Relaxed crystal structures

SrMnO3 (P63/mmc), relaxed in r2SCAN+U:
{"group": "P6_3/mmc", "cell": {"a": 5.41, "c": 17.808}, "sites": [["Sr", "2a", 0, 0, 0], ["Sr", "4f", "1/3", "2/3", 0.126], ["Sr", "2d", "1/3", "2/3", 0.75], ["Mn", "4f", "1/3", "2/3", 0.5608], ["Mn", "4e", 0, 0, 0.1799], ["O", "6g", 0.5, 0, 0], ["O", "12k", 0.831, 0.662, 0.1227], ["O", "6h", 0.1523, 0.3046, 0.25]]}

Mn2Fe4O9 (C2/c), relaxed in r2SCAN+U:
{"group": "C2/c", "cell": {"a": 8.792, "b": 5.031, "c": 13.792, "beta": 87.56}, "sites": [["Mn", "8f", 0.6665, 0.0026, 0.0148], ["Fe", "8f", 0.0029, 0.0109, 0.1443], ["Fe", "8f", 0.8381, 0.5091, 0.1903], ["O", "4e", 0, 0.3145, 0.25], ["O", "8f", 0.8462, 0.8627, 0.2481], ["O", "8f", 0.8405, 0.2159, 0.0818], ["O", "8f", 0.4995, 0.162, 0.0863], ["O", "8f", 0.6878, 0.6661, 0.0808]]}

MnFeO3 (C2/c), relaxed in r2SCAN+U:
{"group": "C2/c", "cell": {"a": 8.777, "b": 5.111, "c": 19.445, "beta": 107.3}, "sites": [["Mn", "8f", 0.0519, 0.6773, 0.0726], ["Mn", "8f", 0.2053, 0.1612, 0.0602], ["Fe", "8f", 0.4486, 0.6757, 0.1705], ["Fe", "8f", 0.309, 0.1877, 0.2083], ["O", "4a", 0, 0, 0], ["O", "8f", 0.3444, 0.0526, 0.004], ["O", "8f", 0.2494, 0.8682, 0.1231], ["O", "8f", 0.9019, 0.8289, 0.1296], ["O", "8f", 0.0994, 0.3248, 0.1241], ["O", "4e", 0, 0.4814, 0.25], ["O", "8f", 0.3468, 0.5318, 0.2508]]}

MnTcO3 (C2/c), relaxed in r2SCAN+U:
{"group": "C2/c", "cell": {"a": 8.996, "b": 5.419, "c": 19.819, "beta": 107.96}, "sites": [["Mn", "8f", 0.0575, 0.6299, 0.0786], ["Mn", "8f", 0.3114, 0.135, 0.2108], ["Tc", "8f", 0.2001, 0.1308, 0.0581], ["Tc", "8f", 0.4482, 0.6284, 0.1749], ["O", "4a", 0, 0, 0], ["O", "8f", 0.3423, 0.0567, -0.002], ["O", "8f", 0.263, 0.8245, 0.1202], ["O", "8f", 0.8982, 0.7996, 0.1253], ["O", "8f", 0.091, 0.2691, 0.1254], ["O", "4e", 0, 0.4054, 0.25], ["O", "8f", 0.3565, 0.4884, 0.2504]]}

Mn4Fe6O15 (C2/c), relaxed in r2SCAN+U:
{"group": "C2/c", "cell": {"a": 8.56, "b": 5.171, "c": 23.724, "beta": 75.8}, "sites": [["Mn", "8f", 0.6619, -0.0036, 0.0102], ["Mn", "8f", 0.9363, -0.0162, 0.0902], ["Fe", "8f", 0.7598, 0.4876, 0.1119], ["Fe", "8f", 0.8583, -0.0022, 0.2136], ["Fe", "8f", 0.5389, -0.0012, 0.1868], ["O", "8f", 0.7977, 0.1653, 0.0529], ["O", "8f", 0.4516, 0.1252, 0.0479], ["O", "8f", 0.6456, 0.6225, 0.0496], ["O", "8f", 0.8957, 0.3073, 0.1527], ["O", "8f", 0.7482, 0.8403, 0.1485], ["O", "8f", 0.0485, 0.8447, 0.1489], ["O", "4e", 0, 0.1945, 0.25], ["O", "8f", 0.1523, 0.6544, 0.2496]]}

Mn4Fe10O21 (C2/c), relaxed in r2SCAN+U:
{"group": "C2/c", "cell": {"a": 8.613, "b": 5.131, "c": 32.691, "beta": 99.97}, "sites": [["Mn", "8f", 0.673, 0.9964, 0.0072], ["Mn", "8f", 0.0397, 0.984, 0.0645], ["Fe", "8f", 0.8866, 0.4872, 0.08], ["Fe", "8f", 0.1016, 0.9981, 0.1527], ["Fe", "8f", 0.7525, 0.9971, 0.1334], ["Fe", "8f", 0.4686, 0.9981, 0.2051], ["Fe", "8f", 0.817, 1.0014, 0.2236], ["O", "8f", 0.8584, 0.1643, 0.0378], ["O", "8f", 0.5058, 0.1255, 0.0342], ["O", "8f", 0.7028, 0.6224, 0.0355], ["O", "8f", 0.0696, 0.307, 0.1091], ["O", "8f", 0.918, 0.8402, 0.1062], ["O", "8f", 0.2181, 0.8443, 0.1063], ["O", "8f", 0.286, 0.1944, 0.1785], ["O", "8f", 0.4371, 0.6526, 0.1787], ["O", "8f", 0.1324, 0.654, 0.1789], ["O", "4e", 0, 0.804, 0.25], ["O", "8f", 0.3469, 0.8463, 0.25]]}

Mn4Fe6O15 (C2/c), relaxed in HSE06:
{"group": "C2/c", "cell": {"a": 8.499, "b": 5.165, "c": 23.666, "beta": 75.73}, "sites": [["Mn", "8f", 0.662, -0.004, 0.0101], ["Mn", "8f", 0.936, -0.0175, 0.0902], ["Fe", "8f", 0.76, 0.4862, 0.1118], ["Fe", "8f", 0.8585, -0.0028, 0.2139], ["Fe", "8f", 0.5389, -0.001, 0.1865], ["O", "8f", 0.7961, 0.1607, 0.0534], ["O", "8f", 0.4521, 0.1211, 0.0478], ["O", "8f", 0.6449, 0.6191, 0.0495], ["O", "8f", 0.8953, 0.3092, 0.1529], ["O", "8f", 0.7484, 0.8407, 0.1482], ["O", "8f", 0.0481, 0.8445, 0.1489], ["O", "4e", 0, 0.1933, 0.25], ["O", "8f", 0.1525, 0.6541, 0.2496]]}

BaMnO2 (I-42d), relaxed in r2SCAN+U:
{"group": "I-42d", "cell": {"a": 5.969, "c": 7.54}, "sites": [["Mn", "4a", 0, 0, 0], ["Ba", "4b", 0, 0, 0.5], ["O", "8d", 0.1767, 0.25, 0.125]]}

Mn2Fe4O9 (C2/c), relaxed in r2SCAN+U:
{"group": "C2/c", "cell": {"a": 8.584, "b": 5.162, "c": 13.772, "beta": 90.02}, "sites": [["Mn", "8f", 0.6689, -0.0034, 0.0149], ["Fe", "8f", -0.0022, 0.9733, 0.1444], ["Fe", "8f", 0.832, 0.4709, 0.1902], ["O", "4e", 0, 0.2737, 0.25], ["O", "8f", 0.8481, 0.8153, 0.2493], ["O", "8f", 0.8295, 0.1638, 0.086], ["O", "8f", 0.4874, 0.1272, 0.0812], ["O", "8f", 0.684, 0.6229, 0.0817]]}
